Relaxed surfaces of Li2PdCl6 (P-1)

Miller indices refer to the conventional cell with roughly a = 6.1 Å, b = 10.5 Å, c = 12.1 Å, alpha = 73.2°, beta = 90.1°, gamma = 89.9°. A slab's termination, or an adsorbate's site, needn't be the most stable one. Unless it was free, the lattice is the bulk crystal's, which may come from another functional.

A (001) slab (24 Cl, 8 Li and 4 Pd atoms), relaxed in r2SCAN+rVV10:
36
Lattice="6.0737 0 0 0.0182 10.5301 0 0 0 22.9662" pbc="T T F"
Cl 0.961 1.906 7.098
Cl 4.179 3.483 7.1
Cl 0.926 5.174 7.091
Cl 3.988 7.137 7.076
Cl 1.154 8.759 7.064
Cl 3.947 10.396 7.083
Li 3.025 1.645 8.401
Pd 6.072 3.511 8.426
Li 3.032 5.287 8.359
Li 6.063 7.151 8.4
Pd 3.021 8.776 8.416
Cl 5.137 1.893 9.83
Cl 1.895 3.519 9.818
Cl 5.108 5.171 9.825
Cl 2.068 7.112 9.817
Cl 4.896 8.776 9.842
Cl 2.081 10.385 9.819
Li 6.052 3.511 11.483
Li 3.024 8.776 11.483
Cl 0.921 1.85 13.141
Cl 4.135 3.502 13.148
Cl 0.892 5.128 13.136
Cl 3.967 7.166 13.147
Cl 1.151 8.775 13.124
Cl 3.98 10.439 13.149
Pd 6.031 3.51 14.54
Pd 3.027 8.775 14.55
Li 2.997 1.734 14.607
Li 3.005 5.376 14.565
Li 6.059 10.4 14.566
Cl 5.104 1.847 15.875
Cl 1.851 3.538 15.867
Cl 5.069 5.115 15.868
Cl 2.101 7.155 15.883
Cl 4.894 8.793 15.902
Cl 2.06 10.415 15.89

A (110) slab (48 Cl, 16 Li and 8 Pd atoms), relaxed in r2SCAN+rVV10:
72
Lattice="12.1471 0 0 3.0543 11.7529 0 0 0 24.0044" pbc="T T F"
Cl 1.955 4.746 7.03
Cl 7.982 4.844 7.059
Cl 4.03 2.178 7.38
Cl 10.038 2.283 7.4
Li 6.031 3.545 7.393
Li 12.086 3.596 7.595
Cl 5.124 10.503 7.91
Cl 11.325 10.77 8.068
Cl 13.201 8.116 8.336
Cl 6.968 7.842 8.362
Li 3.119 9.277 8.385
Cl 4.823 5.148 8.641
Cl 10.839 5.243 8.612
Pd 2.99 3.731 8.836
Pd 9.047 3.837 8.871
Cl 1.189 2.25 9.064
Cl 7.188 2.392 9.143
Li 3.083 0.632 9.227
Li 9.217 0.835 9.303
Cl 8.017 10.81 9.45
Cl 14.182 11.011 9.681
Pd 6.152 9.448 9.77
Pd 12.265 9.607 9.835
Cl 10.405 8.288 10.048
Cl 4.237 8.179 10.145
Cl 2 5.234 10.27
Cl 8.132 5.334 10.378
Cl 3.991 2.643 10.662
Cl 10.072 2.731 10.657
Li 6.017 4.16 10.684
Cl 5.28 11.162 11.184
Cl 11.31 11.18 11.31
Li 9.117 9.789 11.493
Cl 7.15 8.412 11.566
Cl 13.258 8.49 11.638
Li 3.278 9.839 11.698
Li 2.84 4.24 12.306
Cl 5.007 5.589 12.367
Cl 11.116 5.667 12.439
Li 9.148 4.29 12.511
Cl 6.955 2.899 12.695
Cl 0.838 2.917 12.821
Li 12.248 9.919 13.321
Cl 8.193 11.348 13.348
Cl 14.274 11.436 13.342
Cl 10.133 8.745 13.627
Cl 4.118 8.845 13.735
Cl 1.881 5.9 13.859
Cl 7.86 5.791 13.957
Pd 6 4.472 14.169
Pd 12.113 4.632 14.235
Cl 4.083 3.069 14.324
Cl 10.249 3.269 14.555
Li 5.994 1.491 14.702
Li 12.128 1.694 14.778
Cl 1.875 0.077 14.94
Cl 11.077 11.688 14.862
Pd 9.218 10.242 15.134
Pd 3.128 10.348 15.168
Cl 7.426 8.836 15.392
Cl 13.442 8.931 15.363
Li 2.999 4.802 15.62
Cl 11.297 6.237 15.643
Cl 5.064 5.963 15.668
Cl 6.94 3.309 15.936
Cl 0.994 3.576 16.095
Li 6.179 10.483 16.409
Cl 5.173 0.043 16.604
Cl 11.181 0.148 16.625
Li 12.234 10.534 16.611
Cl 10.283 9.235 16.946
Cl 4.163 9.334 16.974

A (1-10) slab (72 Cl, 24 Li and 12 Pd atoms), relaxed in r2SCAN+rVV10:
108
Lattice="12.1653 0 0 3.0277 11.7598 0 0 0 29.1624" pbc="T T F"
Cl 10.982 6.898 6.949
Cl 4.977 6.981 7.078
Li 9.032 8.204 7.323
Cl 13.078 9.43 7.333
Cl 7.025 9.574 7.362
Li 2.964 8.139 7.62
Cl 8.243 0.965 7.937
Cl 2.055 1.243 7.917
Cl 10.134 3.625 8.204
Li 12.183 2.494 8.338
Cl 3.88 3.91 8.404
Cl 1.672 6.442 8.506
Cl 7.867 6.624 8.633
Pd 12.059 7.878 8.768
Pd 6.028 8.018 8.859
Cl 10.206 9.343 9.059
Cl 4.22 9.483 9.099
Li 6.153 11.088 9.174
Li 12.134 10.939 9.269
Cl 4.938 0.931 9.444
Cl 11.093 0.726 9.567
Pd 9.182 2.141 9.717
Pd 3.061 2.28 9.774
Cl 7.335 3.483 9.917
Cl 1.135 3.524 10.149
Cl 11.11 6.364 10.253
Cl 5.102 6.514 10.324
Li 9.048 7.613 10.633
Cl 13.086 8.975 10.557
Cl 7.046 9.123 10.67
Cl 2.167 0.576 11.203
Cl 8.237 0.557 11.168
Li 6.227 1.974 11.434
Cl 10.142 3.267 11.509
Li 12.098 1.877 11.625
Cl 4.083 3.271 11.599
Cl 2.035 6.073 12.312
Cl 8.091 6.103 12.333
Li 12.197 7.388 12.291
Li 5.957 7.464 12.417
Cl 3.901 8.82 12.696
Cl 10.039 8.782 12.666
Cl 5.147 0.287 13.2
Cl 11.24 0.254 13.249
Li 3.059 1.747 13.279
Cl 7.019 2.945 13.584
Cl 0.941 2.962 13.605
Cl 4.876 5.88 13.866
Cl 10.983 5.859 13.894
Pd 2.997 7.18 14.096
Pd 9.081 7.173 14.135
Cl 13.234 8.543 14.315
Cl 7.223 8.576 14.34
Li 3.028 10.171 14.581
Li 9.111 10.171 14.581
Cl 1.96 0.039 14.847
Cl 7.971 0.006 14.822
Pd 6.113 1.409 15.028
Pd 12.197 1.402 15.066
Cl 4.211 2.723 15.268
Cl 10.318 2.702 15.296
Cl 2.088 5.62 15.558
Cl 8.175 5.637 15.578
Li 12.135 6.835 15.883
Cl 3.953 8.328 15.913
Cl 10.047 8.295 15.962
Cl 14.32 11.521 16.466
Cl 8.182 11.559 16.497
Li 9.237 1.118 16.746
Cl 0.993 2.509 16.85
Cl 7.102 2.479 16.829
Li 2.997 1.194 16.871
Li 3.095 6.705 17.537
Cl 11.11 5.311 17.564
Cl 5.052 5.315 17.653
Li 8.967 6.608 17.729
Cl 6.956 8.025 17.995
Cl 13.026 8.006 17.959
Li 6.146 0.969 18.529
Cl 11.175 11.219 18.492
Cl 5.135 11.366 18.606
Cl 10.091 2.068 18.838
Cl 4.083 2.218 18.909
Cl 1.894 5.058 19.013
Cl 7.859 5.098 19.246
Pd 12.133 6.302 19.389
Pd 6.011 6.441 19.446
Cl 4.101 7.856 19.595
Cl 10.256 7.651 19.719
Li 6.087 9.403 19.894
Li 12.068 9.254 19.988
Cl 14.002 10.859 20.063
Cl 8.015 10.999 20.103
Pd 9.165 0.564 20.304
Pd 3.134 0.703 20.395
Cl 7.326 1.958 20.529
Cl 1.356 2.139 20.657
Cl 11.313 4.672 20.758
Li 3.011 6.088 20.824
Cl 5.059 4.956 20.958
Cl 13.139 7.339 21.246
Cl 6.951 7.617 21.226
Li 12.229 0.443 21.542
Li 6.161 0.378 21.839
Cl 11.196 10.768 21.8
Cl 5.144 10.912 21.83
Cl 10.217 1.601 22.084
Cl 4.212 1.684 22.213

A (001) slab (48 Cl, 16 Li and 8 Pd atoms), relaxed in r2SCAN+rVV10 with the first 38 atoms held:
72
Lattice="6.0737 0 0 0.0182 10.5301 0 0 0 34.591" pbc="T T F"
Li 6.052 3.511 11.483
Li 3.024 8.776 11.483
Cl 0.926 1.862 13.106
Cl 4.144 3.492 13.112
Cl 0.882 5.116 13.105
Cl 3.961 7.178 13.117
Cl 1.163 8.774 13.094
Cl 3.969 10.439 13.114
Pd 6.03 3.503 14.484
Li 3.004 5.37 14.505
Pd 3.027 8.782 14.496
Li 6.06 10.41 14.499
Li 2.997 1.737 14.564
Cl 5.115 1.847 15.795
Cl 1.834 3.543 15.794
Cl 5.063 5.087 15.798
Cl 2.125 7.165 15.818
Cl 4.885 8.814 15.826
Cl 2.055 10.405 15.814
Cl 3.953 0.127 18.777
Cl 1.122 1.718 18.765
Cl 3.882 3.367 18.773
Cl 0.944 5.445 18.793
Cl 4.173 6.989 18.797
Cl 0.892 8.685 18.796
Li 3.01 8.794 20.027
Li 6.021 0.122 20.092
Pd 2.981 1.75 20.095
Li 3.003 5.162 20.086
Pd 6.051 7.028 20.107
Cl 2.039 0.093 21.477
Cl 4.845 1.758 21.497
Cl 2.046 3.354 21.474
Cl 5.126 5.416 21.486
Cl 1.863 7.04 21.479
Cl 5.081 8.67 21.485
Li 2.984 1.756 23.108
Li 6.03 7.021 23.108
Cl 0.96 1.905 7.086
Cl 4.178 3.486 7.087
Cl 0.928 5.173 7.077
Cl 3.988 7.135 7.064
Cl 1.154 8.759 7.053
Cl 3.95 10.397 7.074
Li 3.025 1.648 8.389
Pd 6.072 3.512 8.411
Li 3.032 5.287 8.352
Li 6.063 7.149 8.387
Pd 3.022 8.775 8.403
Cl 5.136 1.9 9.82
Cl 1.891 3.518 9.807
Cl 5.11 5.169 9.814
Cl 2.068 7.115 9.806
Cl 4.892 8.77 9.833
Cl 2.088 10.383 9.809
Cl 3.92 0.148 24.782
Cl 1.115 1.761 24.758
Cl 3.94 3.417 24.785
Cl 0.897 5.363 24.777
Cl 4.116 7.014 24.784
Cl 0.871 8.632 24.771
Pd 2.986 1.757 26.188
Li 6.018 3.383 26.204
Li 2.976 5.245 26.239
Pd 6.009 7.02 26.18
Li 2.982 8.884 26.202
Cl 2.057 0.135 27.517
Cl 4.854 1.773 27.538
Cl 2.019 3.397 27.527
Cl 5.079 5.359 27.514
Cl 1.83 7.046 27.504
Cl 5.047 8.627 27.505
